Relaxed point defects in RbTmW2O8 (C2/c)

Each is one defect in a periodic cell, named by the atoms that it adds and removes. Nearby atoms may have rearranged, and its site needn't be the most stable one. Unless it was free, the lattice is the bulk crystal's, which may come from another functional.

O in place of one Tm atom (O65Rb8Tm7W16, charge -5), loosely relaxed in r2SCAN:
96
Lattice="-10.6431 0 0.0013 -0.8771 0 -11.4165 4.883 -10.3351 -5.7089" pbc="T T T"
O 1.812 -9.659 -16.708
O -0.774 -9.638 -16.512
Tm -2.199 -8.033 -15.493
W 0.507 -10.317 -15.422
O -4.03 -9.409 -15.4
O -6.609 -9.617 -14.575
O -3.363 -6.252 -14.531
O -0.792 -9.15 -14.311
O 1.502 -9.274 -14.126
O -6.074 -5.89 -13.946
O -2.578 -8.547 -13.155
O 1.959 -5.877 -13.2
W -2.849 -5.119 -12.998
W -1.677 -10.097 -12.87
W -7.2 -5.114 -12.754
Rb 0.323 -3.142 -12.843
Rb -5.085 -8.278 -12.745
O -1.32 -5.784 -12.54
O -2.773 -3.453 -12.167
O 2.947 -8.827 -12.036
O -3.936 -5.91 -11.792
O -9.15 -0.729 -11.731
O -0.496 -9.212 -11.572
O -5.791 -4 -11.572
O -6.634 -6.278 -11.23
O -1.171 -1.15 -11.155
O -8.495 -4.375 -11.058
O -3.251 -9.581 -10.865
O 0.931 -6.778 -10.553
O -4.365 -1.664 -10.636
O -0.485 -4.263 -10.305
O -5.856 -9.492 -10.164
Rb -1.975 -7.205 -10.199
W -5.261 -5.2 -10.12
W -10.403 -0.004 -10.075
Tm 3.177 -7.981 -9.995
Tm -2.236 -2.783 -10.039
Rb -7.342 -2.032 -10.005
W 1.031 -5.149 -9.874
O 1.599 -9.494 -9.668
O -3.72 -4.403 -9.687
O -5.137 -6.831 -9.28
O -10.127 -1.588 -9.228
O -1.013 -9.577 -8.89
O -6.31 -4.4 -8.903
O 2.454 -6.247 -8.722
O -2.807 -1.222 -8.704
O -9.004 -3.999 -8.356
O -3.708 -9.186 -8.259
O -5.484 -0.981 -8.255
O -0.296 -5.886 -8.234
O -1.737 -3.614 -7.937
O 3.761 -8.649 -7.752
O -2.921 -6.122 -7.469
O -8.04 -0.824 -7.449
W -2.298 -10.276 -7.219
Rb 0.852 -8.242 -7.205
W -7.67 -5.101 -7.241
W -2.282 -0.024 -7.236
Tm -4.616 -7.521 -7.125
W -1.447 -5.163 -7.061
Rb -4.521 -3.147 -7.115
Tm -9.649 -2.252 -7.101
W 3.858 -10.257 -6.846
O -6.153 -5.957 -6.805
O -0.767 -0.974 -6.829
O -7.529 -3.471 -6.407
O -2.055 -8.719 -6.343
O 1.87 -5.871 -6.072
O -0.07 -3.991 -5.999
O -3.422 -0.749 -6.035
O -5.291 -9.183 -5.845
O -6.148 -1.103 -5.553
O -0.872 -6.258 -5.543
O -2.783 -4.433 -5.399
O -4.188 -6.742 -5.037
O -9.353 -1.64 -4.934
O -5.387 -4.253 -4.611
W 0.493 -5.106 -4.446
W -4.825 -0.01 -4.427
Tm -6.962 -2.724 -4.281
Rb -7.098 -7.227 -4.153
W -3.896 -5.172 -4.193
Rb -1.664 -1.968 -4.25
O -8.62 -4.239 -4.014
W -9.219 -0.036 -4.038
O 0.663 -6.73 -3.745
O -4.674 -1.633 -3.571
O -0.619 -4.333 -3.267
O -7.822 -1.134 -2.992
O -3.34 -3.974 -2.723
O 0.106 -0.696 -2.359
O -6.452 -3.485 -2.162
O -2.482 -0.816 -1.72
Tm -4.035 -2.331 -1.366
O -5.729 -0.931 -1.158

O in place of one Tm atom (O65Rb8Tm7W16, charge +2, atomic moments summing to 0.9 μB), loosely relaxed in r2SCAN:
96
Lattice="-10.6431 0 0.0013 -0.8771 0 -11.4165 4.883 -10.3351 -5.7089" pbc="T T T"
O -0.944 -9.385 -16.046
Tm -2.655 -8.018 -15.768
O -4.227 -9.52 -15.426
O -0.377 -6.861 -14.83
O -6.79 -9.626 -14.587
O -3.324 -6.287 -14.542
O 1.25 -9.364 -14.123
O -5.967 -5.874 -13.936
O -2.28 -8.737 -13.656
O -0.213 -6.884 -13.425
O -8.578 -5.857 -13.204
W -2.858 -4.984 -13.108
W 2.555 -10.256 -12.881
W -1.962 -10.284 -12.847
Rb -4.999 -8.256 -12.835
Rb 0.457 -3.147 -12.799
O -1.135 -6.258 -12.69
W -7.091 -5.135 -12.704
O 2.869 -8.713 -12.079
O -2.276 -3.648 -12.086
O -3.748 -5.862 -11.867
O -9.27 -0.725 -11.796
O -0.625 -9.351 -11.608
O -5.718 -4.003 -11.549
O -6.513 -6.27 -11.207
O -1.321 -1.153 -11.233
O -3.239 -9.624 -11.143
O -8.426 -4.464 -11.004
O -4.616 -1.639 -10.776
O 1.023 -6.881 -10.483
O -5.821 -9.476 -10.299
O -0.43 -4.426 -10.265
Rb -2.02 -7.209 -10.051
W -10.633 -0.032 -10.122
Tm 3.2 -7.938 -9.971
W -5.203 -5.12 -10.036
Rb -7.497 -2.062 -10.015
W -4.391 -0.062 -9.963
Tm -1.916 -2.865 -9.942
W 1.126 -5.236 -9.814
O -3.664 -4.265 -9.685
O 1.61 -9.509 -9.641
O -5.004 -6.759 -9.258
O -10.482 -1.693 -9.308
O -0.997 -9.584 -8.917
O -6.28 -4.387 -8.822
O -3.014 -1.068 -8.773
O 2.497 -6.269 -8.64
O -3.748 -9.204 -8.425
O -9.006 -4.043 -8.267
O -5.708 -0.688 -8.308
O -0.302 -5.901 -8.123
O 3.704 -8.746 -7.876
O -1.573 -3.549 -7.794
O -8.29 -0.93 -7.519
O -2.931 -6.039 -7.446
W -2.441 -10.277 -7.275
Rb 0.788 -8.262 -7.153
Tm -4.583 -7.571 -7.184
Tm -9.904 -2.321 -7.185
W -7.638 -5.119 -7.145
Rb -4.502 -3.059 -7.109
W -1.455 -5.183 -6.984
O -0.883 -0.919 -6.823
O -6.174 -6.057 -6.749
O -2.313 -8.637 -6.456
O -7.385 -3.518 -6.319
O -3.459 -0.684 -6.011
O -5.437 -9.224 -5.899
O 1.858 -5.856 -5.923
O -0.054 -3.932 -5.81
O -6.154 -1.056 -5.582
O -0.752 -6.29 -5.465
O 2.501 -9.649 -5.413
O -2.738 -4.492 -5.309
O -4.08 -6.845 -5.044
O -9.394 -1.645 -5.04
O -5.328 -4.309 -4.575
W 0.543 -5.039 -4.484
W -4.773 -0.026 -4.364
Rb -1.685 -2.032 -4.278
Rb -7.048 -7.267 -4.16
W -3.89 -5.29 -4.175
Tm -6.893 -2.774 -4.219
W -9.206 -0.035 -4.22
O -8.61 -4.256 -3.931
O -4.712 -1.675 -3.585
O -0.521 -4.452 -3.15
O -7.819 -1.122 -3.07
O -3.25 -3.967 -2.593
O 0.113 -0.773 -2.516
O -6.324 -3.452 -2.096
O -2.506 -0.953 -1.754
Tm -4.314 -2.285 -1.433
W -1.015 -0.032 -1.346
O -5.783 -0.742 -1.106

O in place of one Tm atom (O65Rb8Tm7W16, charge -2, atomic moments summing to 0.9 μB), loosely relaxed in r2SCAN:
96
Lattice="-10.6431 0 0.0013 -0.8771 0 -11.4165 4.883 -10.3351 -5.7089" pbc="T T T"
O -0.872 -9.522 -15.996
Tm -2.426 -7.963 -15.68
O -4.138 -9.453 -15.441
O -0.321 -6.827 -15.14
O -6.727 -9.627 -14.625
O -3.393 -6.296 -14.498
O 1.316 -9.271 -14.149
O -6.081 -5.886 -13.966
O -2.246 -8.789 -13.588
O 1.968 -5.884 -13.183
W 2.547 -10.275 -12.968
W -2.843 -5.14 -12.981
Rb -4.979 -8.261 -12.874
W -1.928 -10.333 -12.767
W -7.191 -5.115 -12.757
Rb 0.318 -3.202 -12.843
O -1.334 -5.832 -12.514
O 0.189 -8.238 -12.333
O -2.76 -3.467 -12.158
O 2.985 -8.779 -12.103
O -3.935 -5.917 -11.77
O -9.176 -0.746 -11.791
O -0.562 -9.131 -11.63
O -5.792 -3.986 -11.564
O -6.602 -6.267 -11.244
O -1.241 -1.141 -11.243
O -3.184 -9.602 -11.094
O -8.484 -4.396 -11.05
O -4.382 -1.664 -10.699
O 0.943 -6.805 -10.501
O -5.768 -9.47 -10.271
O -0.48 -4.3 -10.302
Rb -2.025 -7.167 -10.096
W -5.25 -5.178 -10.116
W -10.512 -0.029 -10.119
Tm 3.241 -7.919 -10.008
Tm -2.153 -2.836 -10.042
Rb -7.38 -2.031 -10.011
W 1.048 -5.163 -9.864
W -4.211 -0.022 -9.874
O 1.638 -9.454 -9.697
O -3.712 -4.366 -9.678
O -5.14 -6.82 -9.284
O -10.297 -1.634 -9.296
O -0.957 -9.611 -8.946
O -6.302 -4.396 -8.892
O -2.908 -1.203 -8.763
O 2.477 -6.252 -8.712
O -3.67 -9.186 -8.376
O -9.016 -4.017 -8.34
O -0.308 -5.889 -8.211
O -5.628 -0.708 -8.194
O 3.789 -8.687 -7.862
O -1.631 -3.54 -7.907
O -2.946 -6.06 -7.502
O -8.264 -0.948 -7.461
W -2.306 -10.314 -7.258
Rb 0.807 -8.27 -7.15
Tm -4.598 -7.505 -7.16
W -7.669 -5.122 -7.221
W -1.459 -5.145 -7.062
Rb -4.537 -3.087 -7.15
Tm -9.901 -2.383 -7.149
W 3.952 -10.311 -7.032
O -0.893 -0.968 -6.872
O -6.164 -6 -6.786
O -2.085 -8.726 -6.407
O -7.492 -3.491 -6.398
O 1.85 -5.882 -6.059
O -3.501 -0.64 -6.052
O -5.342 -9.208 -5.918
O -0.101 -4.027 -5.937
O -0.911 -6.274 -5.569
O -6.124 -1.052 -5.475
O 2.61 -9.598 -5.4
O -2.801 -4.431 -5.407
O -4.102 -6.781 -5.042
O -9.338 -1.632 -5
O -5.386 -4.254 -4.618
W 0.468 -5.194 -4.415
W -4.707 -0.09 -4.366
Tm -7.062 -2.841 -4.277
Rb -1.642 -2.039 -4.31
Rb -7.108 -7.207 -4.157
W -3.901 -5.179 -4.193
W -9.15 -0.016 -4.162
O -8.644 -4.32 -3.979
O -4.481 -1.632 -3.513
O -0.635 -4.402 -3.248
O -7.789 -1.124 -3.064
O -3.319 -4.001 -2.735
O 0.169 -0.744 -2.514
O -6.442 -3.474 -2.172
O -2.444 -0.832 -1.76
Tm -4.012 -2.393 -1.379
O -5.684 -0.867 -1.146

O in place of one Tm atom (O65Rb8Tm7W16, charge -4, atomic moments summing to 0.9 μB), loosely relaxed in r2SCAN:
96
Lattice="-10.6431 0 0.0013 -0.8771 0 -11.4165 4.883 -10.3351 -5.7089" pbc="T T T"
O 1.784 -9.68 -16.751
O -0.811 -9.536 -16.21
Tm -2.397 -7.934 -15.774
O -4.116 -9.372 -15.401
O -6.707 -9.64 -14.63
O -3.352 -6.28 -14.53
O 1.35 -9.291 -14.134
O -1.536 -8.814 -14.063
O -6.066 -5.894 -13.975
O 1.977 -5.827 -13.214
W -2.817 -5.151 -12.995
Rb -5.157 -8.256 -12.869
Rb 0.344 -3.181 -12.861
W -7.161 -5.111 -12.761
W -1.815 -10.053 -12.671
O -2.661 -8.396 -12.509
O -1.289 -5.787 -12.516
O -2.757 -3.472 -12.189
O 2.907 -8.811 -12.071
O -3.924 -5.909 -11.787
O -9.14 -0.725 -11.717
O -5.77 -4.001 -11.567
O -0.418 -9.244 -11.518
O -6.605 -6.283 -11.249
O -1.178 -1.162 -11.197
O -8.452 -4.358 -11.059
O -3.08 -9.799 -10.808
O -4.362 -1.7 -10.662
O 0.995 -6.781 -10.566
O -0.445 -4.268 -10.325
O -5.765 -9.44 -10.237
Rb -1.943 -7.22 -10.132
W -5.228 -5.205 -10.126
Tm -2.176 -2.826 -10.065
W -10.453 -0.013 -10.099
Tm 3.188 -7.97 -10.011
W 1.078 -5.149 -9.888
Rb -7.332 -1.989 -9.925
W -4.299 -0.067 -9.769
O -3.694 -4.394 -9.689
O 1.65 -9.531 -9.648
O -5.117 -6.831 -9.277
O -10.158 -1.58 -9.233
O -0.978 -9.631 -8.86
O -6.281 -4.404 -8.908
O 2.484 -6.246 -8.728
O -2.84 -1.238 -8.735
O -8.979 -3.994 -8.366
O -3.703 -9.227 -8.274
O -0.27 -5.875 -8.253
O -5.526 -0.669 -8.226
O -1.675 -3.561 -7.964
O 3.747 -8.687 -7.81
O -2.903 -6.086 -7.511
O -8.135 -0.772 -7.364
W -2.281 -10.329 -7.233
W -7.637 -5.1 -7.25
Rb -4.55 -3.052 -7.171
W -2.316 -0.009 -7.248
Rb 0.851 -8.272 -7.149
Tm -4.572 -7.519 -7.149
W -1.426 -5.13 -7.106
Tm -9.712 -2.281 -7.105
W 3.878 -10.284 -6.914
O -0.8 -0.946 -6.862
O -6.136 -5.984 -6.803
O -2.058 -8.716 -6.419
O -7.5 -3.467 -6.419
O 1.882 -5.861 -6.096
O -0.065 -3.985 -6.007
O -3.402 -0.765 -6.037
O -5.32 -9.19 -5.887
O -0.867 -6.228 -5.603
O -6.084 -1.158 -5.545
O -2.782 -4.41 -5.439
O -4.046 -6.785 -5.062
O -9.42 -1.673 -4.918
O -5.375 -4.31 -4.649
W 0.521 -5.122 -4.464
W -4.774 -0.039 -4.399
Tm -6.916 -2.769 -4.278
Rb -1.659 -2.013 -4.274
Rb -7.13 -7.233 -4.156
W -3.861 -5.176 -4.222
O -8.594 -4.258 -4.018
W -9.218 -0.084 -4.032
O 0.668 -6.758 -3.815
O -4.632 -1.683 -3.56
O -0.6 -4.371 -3.278
O -7.801 -1.195 -2.957
O -3.31 -4.007 -2.757
O 0.119 -0.727 -2.423
O -6.357 -3.467 -2.163
O -2.47 -0.852 -1.725
Tm -4.052 -2.386 -1.424
O -5.684 -0.908 -1.088

O in place of one W atom (O65Rb8Tm8W15, charge +2, atomic moments summing to 1.7 μB), loosely relaxed in r2SCAN:
96
Lattice="-10.6431 0 0.0013 -0.8771 0 -11.4165 4.883 -10.3351 -5.7089" pbc="T T T"
O -0.994 -9.312 -16.078
Tm -2.728 -8.025 -15.69
W 0.529 -10.038 -15.495
O -4.218 -9.536 -15.344
O -0.014 -6.647 -14.923
O 3.825 -9.76 -14.616
O -3.331 -6.259 -14.491
O 1.06 -8.982 -14.177
O -6 -5.883 -13.938
O -2.075 -8.586 -13.544
O 2.056 -6.015 -13.118
W -2.779 -5.155 -12.985
Rb -5.098 -8.326 -12.854
Rb 0.399 -3.124 -12.864
Tm 0.385 -7.437 -12.782
W -1.847 -10.183 -12.713
W -7.078 -5.126 -12.729
O -1.245 -5.955 -12.532
O 2.59 -10.076 -12.173
O -2.642 -3.515 -12.158
O 2.464 -8.738 -11.974
O -3.868 -5.929 -11.813
O -9.197 -0.78 -11.777
O -0.517 -9.087 -11.562
O -5.749 -4.04 -11.6
O -6.562 -6.313 -11.217
O -1.263 -1.187 -11.232
O -3.205 -9.554 -11.058
O -8.438 -4.408 -11.055
O 0.993 -6.816 -10.654
O -4.675 -1.596 -10.56
O -5.834 -9.479 -10.324
O -0.408 -4.394 -10.299
Tm -1.995 -2.948 -10.168
W 0.065 -10.252 -10.077
W -5.207 -5.208 -10.083
W -10.604 -0.098 -10.062
Rb -2.096 -7.153 -9.976
Rb -7.401 -2.001 -9.968
W -4.308 -10.322 -9.882
Tm 3.255 -7.962 -9.892
W 1.143 -5.184 -9.866
O -3.663 -4.386 -9.708
O 1.596 -9.455 -9.602
O -3.598 -1.541 -9.519
O -5.061 -6.819 -9.237
O -10.317 -1.753 -9.229
O -1.033 -9.538 -8.88
O -6.278 -4.424 -8.882
O 2.449 -6.293 -8.68
O -3.743 -9.209 -8.375
O -8.939 -4.044 -8.367
O -0.284 -5.825 -8.155
O -5.626 -0.558 -8.216
O -1.823 -3.497 -7.881
O 3.757 -8.698 -7.819
O -1.321 -2.256 -7.631
O -2.869 -6.043 -7.413
O -8.213 -0.766 -7.441
W -2.373 -10.324 -7.245
W -7.596 -5.137 -7.209
Rb -4.547 -2.987 -7.156
Rb 0.793 -8.262 -7.134
Tm -4.519 -7.571 -7.099
Tm -9.568 -2.412 -7.112
W 3.919 -10.328 -7.009
O -6.104 -6.007 -6.775
W -1.355 -5.291 -6.847
O -2.284 -8.686 -6.42
O -7.486 -3.471 -6.416
O -3.356 -0.499 -6.106
O 1.919 -5.848 -6.009
O -0.064 -4.021 -5.966
O -5.365 -9.248 -5.868
O -0.799 -6.386 -5.476
O -6.099 -1.052 -5.544
O 2.549 -9.573 -5.367
O -2.706 -4.423 -5.395
O -3.97 -6.81 -4.979
O -9.407 -1.58 -5.048
O -5.318 -4.294 -4.623
W 0.634 -5.105 -4.374
Tm -6.857 -2.739 -4.263
Rb -1.655 -1.987 -4.332
Rb -6.902 -7.242 -4.24
W -3.822 -5.161 -4.183
O -8.558 -4.165 -3.961
O -4.638 -1.587 -3.603
O -0.541 -4.378 -3.245
O -7.807 -1.115 -3.072
O -3.256 -4.002 -2.708
O 0.117 -0.734 -2.511
O -6.36 -3.498 -2.145
O -2.477 -0.877 -1.701
Tm -4.122 -2.347 -1.485
O -5.715 -0.822 -1.111

O in place of one W atom (O65Rb8Tm8W15, charge +4), loosely relaxed in r2SCAN:
96
Lattice="-10.6431 0 0.0013 -0.8771 0 -11.4165 4.883 -10.3351 -5.7089" pbc="T T T"
O -0.994 -9.349 -16.06
W -5.779 -10.314 -15.822
Tm -2.699 -8.001 -15.701
W 0.541 -10.025 -15.467
O -4.225 -9.588 -15.306
O -0.16 -6.687 -14.978
O 3.816 -9.694 -14.608
O -3.344 -6.258 -14.513
O 1.06 -8.934 -14.161
O -6.023 -5.905 -13.952
O -2.012 -8.561 -13.483
O 2.021 -6.052 -13.148
W -2.845 -5.143 -13.021
Rb 0.391 -3.141 -12.885
Rb -5.028 -8.324 -12.839
Tm 0.246 -7.354 -12.833
W -1.811 -10.189 -12.693
W -7.11 -5.164 -12.747
O 2.392 -10.146 -12.491
O -1.28 -5.855 -12.531
O -2.781 -3.473 -12.227
O 2.677 -8.975 -12.03
O -3.892 -5.938 -11.831
O -9.21 -0.807 -11.68
O -0.387 -9.123 -11.574
O -5.768 -4.071 -11.604
O -6.586 -6.363 -11.24
O -1.233 -1.188 -11.189
O -8.434 -4.423 -11.075
O -3.163 -9.548 -11.013
O 0.93 -6.792 -10.708
O -4.526 -1.633 -10.436
O -5.823 -9.565 -10.324
O -0.39 -4.316 -10.342
Tm -2.105 -3.001 -10.248
W -5.23 -5.247 -10.11
W 0.061 -10.248 -10.008
Rb -2.083 -7.135 -9.984
W 1.121 -5.177 -9.896
Rb -7.343 -2.041 -9.941
W -4.259 -10.321 -9.837
Tm 3.323 -7.976 -9.825
O -3.681 -4.437 -9.708
O 1.621 -9.457 -9.607
O -3.48 -1.479 -9.376
O -5.099 -6.876 -9.267
O -6.287 -4.472 -8.901
O 0.027 -1.85 -8.888
O -1.029 -9.523 -8.829
O 2.423 -6.32 -8.704
O -8.913 -4.039 -8.391
O -3.748 -9.231 -8.325
O -0.294 -5.758 -8.193
O -5.592 -0.56 -8.196
O -1.686 -3.299 -7.981
O 3.763 -8.719 -7.781
O -0.991 -2.04 -7.803
O -2.879 -5.936 -7.469
O -8.187 -0.742 -7.439
W -7.608 -5.174 -7.243
Rb -4.563 -3.048 -7.192
Rb 0.774 -8.223 -7.112
Tm -4.468 -7.509 -7.125
Tm -9.388 -2.474 -6.967
W -1.364 -5.171 -6.912
O -6.124 -6.05 -6.802
O -2.288 -8.695 -6.384
O -7.45 -3.502 -6.418
O -3.36 -0.538 -6.132
O 1.886 -5.838 -6.042
O -0.073 -3.963 -5.953
O -5.354 -9.18 -5.809
O -0.856 -6.318 -5.558
O -6.089 -1.035 -5.503
O -2.739 -4.375 -5.426
O 2.561 -9.581 -5.349
O -3.948 -6.815 -5.016
O -9.251 -1.628 -4.948
O -5.354 -4.316 -4.65
W 0.578 -5.105 -4.397
Rb -6.95 -7.187 -4.267
Rb -1.634 -1.98 -4.323
W -3.841 -5.154 -4.231
Tm -6.897 -2.763 -4.245
O -8.578 -4.231 -3.966
O -4.616 -1.584 -3.576
O -0.572 -4.355 -3.266
O -7.776 -1.113 -2.993
O -3.302 -4.011 -2.754
O 0.105 -0.747 -2.458
O -6.374 -3.528 -2.154
O -2.507 -0.868 -1.697
Tm -4.134 -2.398 -1.495
W -7.259 -0.023 -1.456
W -1.005 -0.017 -1.278
O -5.717 -0.844 -1.053

O in place of one W atom (O65Rb8Tm8W15, charge -2, atomic moments summing to 1.7 μB), loosely relaxed in r2SCAN:
96
Lattice="-10.6431 0 0.0013 -0.8771 0 -11.4165 4.883 -10.3351 -5.7089" pbc="T T T"
O -0.962 -9.454 -16.054
Tm -2.551 -8.025 -15.724
W 0.616 -10.213 -15.521
O -4.077 -9.553 -15.445
O -0.138 -6.745 -14.957
O -6.653 -9.508 -14.865
O -3.317 -6.299 -14.46
O 1.04 -9.062 -14.2
O -6.024 -5.938 -13.91
O -2.064 -8.674 -13.546
O 2.027 -6.147 -13.099
Rb -5.007 -8.336 -12.904
W -2.758 -5.16 -12.938
Tm 0.317 -7.581 -12.829
Rb 0.393 -3.083 -12.835
W -1.929 -10.309 -12.713
O 2.922 -10.143 -12.659
W -7.127 -5.217 -12.7
O -1.251 -6.042 -12.523
O 2.835 -8.873 -12.132
O -2.545 -3.566 -12.091
O -3.855 -5.933 -11.755
O -0.523 -9.221 -11.588
O -5.778 -4.091 -11.619
O -1.277 -1.154 -11.305
O -6.563 -6.354 -11.179
O -3.252 -9.566 -11.092
O -8.457 -4.449 -11.051
O 0.957 -6.84 -10.699
O -4.726 -1.573 -10.733
O -0.414 -4.393 -10.298
O -5.798 -9.361 -10.227
W -10.497 -0.034 -10.244
W -5.18 -5.191 -10.084
Rb -2.045 -7.275 -9.963
Tm -1.95 -2.826 -10.011
Rb -7.459 -1.996 -9.992
Tm 3.148 -8.032 -9.944
W 1.113 -5.22 -9.852
O -3.681 -4.29 -9.701
O 1.5 -9.432 -9.623
O -10.473 -1.677 -9.322
O -4.951 -6.761 -9.213
O -3.224 -1.336 -9.119
O -1.117 -9.7 -8.851
O -6.3 -4.432 -8.904
O 2.423 -6.294 -8.725
O -3.757 -9.17 -8.404
O -9.005 -4.01 -8.336
O -0.268 -5.896 -8.193
O -5.691 -0.699 -8.178
O 3.608 -8.721 -7.881
O -1.481 -3.463 -7.824
O -8.319 -0.859 -7.472
W -2.263 -10.24 -7.385
O -2.872 -5.958 -7.439
W -7.621 -5.124 -7.214
Rb -4.495 -3.088 -7.193
Tm -10.007 -2.293 -7.217
Rb 0.741 -8.309 -7.142
Tm -4.444 -7.533 -7.123
W 3.853 -10.325 -7.049
W -1.35 -5.122 -7.001
O -6.144 -6.066 -6.823
O -0.805 -0.448 -6.654
O -2.202 -8.636 -6.464
O -7.371 -3.556 -6.365
O -5.384 -9.198 -6.015
O 1.894 -5.87 -6.036
O -0.02 -3.999 -5.888
O -3.679 -1.022 -5.704
O -0.804 -6.27 -5.511
O -6.326 -1.127 -5.51
O 2.565 -9.59 -5.411
O -2.714 -4.415 -5.352
O -9.537 -1.545 -5.109
O -3.953 -6.82 -4.985
O -5.317 -4.354 -4.568
W -4.692 -0.188 -4.546
W 0.567 -5.15 -4.375
Rb -6.965 -7.219 -4.29
Rb -1.645 -2.051 -4.284
W -3.792 -5.194 -4.156
Tm -6.877 -2.785 -4.212
W -9.216 -0.005 -4.177
O -8.579 -4.259 -3.952
O -4.861 -1.731 -3.46
O -0.542 -4.404 -3.181
O -7.922 -1.163 -3.088
O -3.244 -4.045 -2.642
O 0.068 -0.72 -2.552
O -6.491 -3.604 -2.096
O -2.515 -0.924 -1.758
Tm -4.191 -2.349 -1.442
O -5.772 -0.899 -1.046
O -8.348 -0.674 -0.466

O in place of one W atom (O65Rb8Tm8W15, charge -4), loosely relaxed in r2SCAN:
96
Lattice="-10.6431 0 0.0013 -0.8771 0 -11.4165 4.883 -10.3351 -5.7089" pbc="T T T"
O -0.946 -9.562 -16.045
Tm -2.44 -8.098 -15.701
O -4.032 -9.572 -15.457
O -6.6 -9.414 -14.961
O -0.142 -6.744 -14.966
O -3.307 -6.325 -14.473
O 0.992 -9.049 -14.299
O -6.034 -5.94 -13.893
O -2.064 -8.716 -13.544
O 2.01 -6.091 -13.097
Rb -5.106 -8.394 -12.897
W -2.73 -5.2 -12.935
O 2.896 -10.07 -12.764
Tm 0.447 -7.673 -12.821
Rb 0.382 -3.068 -12.83
W -7.129 -5.204 -12.686
O -1.24 -6.121 -12.544
O 2.706 -8.736 -12.061
O -2.466 -3.618 -12.096
O -3.85 -5.939 -11.742
O -0.517 -9.247 -11.587
O -5.779 -4.078 -11.615
O -1.262 -1.142 -11.338
O -6.566 -6.317 -11.154
O -3.261 -9.561 -11.095
O -8.464 -4.409 -11.043
O -4.615 -1.602 -10.868
O 0.935 -6.795 -10.67
O -0.424 -4.327 -10.259
W -10.466 -0.016 -10.287
O -5.807 -9.329 -10.237
W -5.177 -5.17 -10.079
Tm 3.072 -8.046 -10.012
Rb -2.027 -7.273 -9.98
Tm -2.037 -2.726 -10.009
Rb -7.427 -1.956 -10.007
W -4.355 -10.32 -9.883
W 1.101 -5.165 -9.833
W -4.182 -0.04 -9.843
O -3.686 -4.251 -9.702
O 1.443 -9.435 -9.544
O -10.496 -1.636 -9.336
O -4.905 -6.727 -9.208
O -1.126 -9.661 -8.855
O -6.292 -4.41 -8.894
O -3.045 -1.218 -8.944
O 2.423 -6.268 -8.735
O -3.761 -9.141 -8.411
O -9.011 -3.985 -8.312
O -0.27 -5.895 -8.186
O -5.69 -0.762 -8.156
O 3.577 -8.717 -7.914
O -1.494 -3.468 -7.82
O -8.333 -0.876 -7.469
W -2.269 -10.212 -7.406
O -2.87 -5.946 -7.429
W -7.628 -5.103 -7.22
Rb -4.449 -3.059 -7.177
Tm 0.449 -2.129 -7.182
W 3.838 -10.306 -7.065
Rb 0.751 -8.31 -7.099
Tm -4.447 -7.51 -7.125
W -1.344 -5.113 -6.993
W -6.817 -0.008 -7.005
O -6.163 -6.084 -6.843
O -0.835 -0.479 -6.598
O -2.199 -8.624 -6.452
O -7.3 -3.575 -6.339
O -5.364 -9.188 -6.074
O 1.884 -5.849 -6.039
O -0.04 -3.982 -5.873
O -3.662 -1.046 -5.629
O -0.79 -6.274 -5.511
O -6.341 -1.13 -5.495
O 2.609 -9.627 -5.449
O -2.706 -4.425 -5.332
O -9.537 -1.541 -5.076
O -4.017 -6.8 -4.987
O -5.299 -4.328 -4.533
W -4.698 -0.194 -4.536
W 0.568 -5.147 -4.377
Rb -7.009 -7.218 -4.299
Rb -1.638 -2.053 -4.263
Tm -6.876 -2.776 -4.197
W -3.786 -5.203 -4.136
O -8.577 -4.255 -3.948
O -4.923 -1.718 -3.436
O -0.536 -4.411 -3.171
O -7.923 -1.145 -3.09
O -3.235 -4.067 -2.61
O 0.078 -0.699 -2.571
O -6.491 -3.592 -2.085
O -2.496 -0.943 -1.812
Tm -4.198 -2.325 -1.409
O -5.821 -0.903 -1.079
O -8.362 -0.657 -0.483
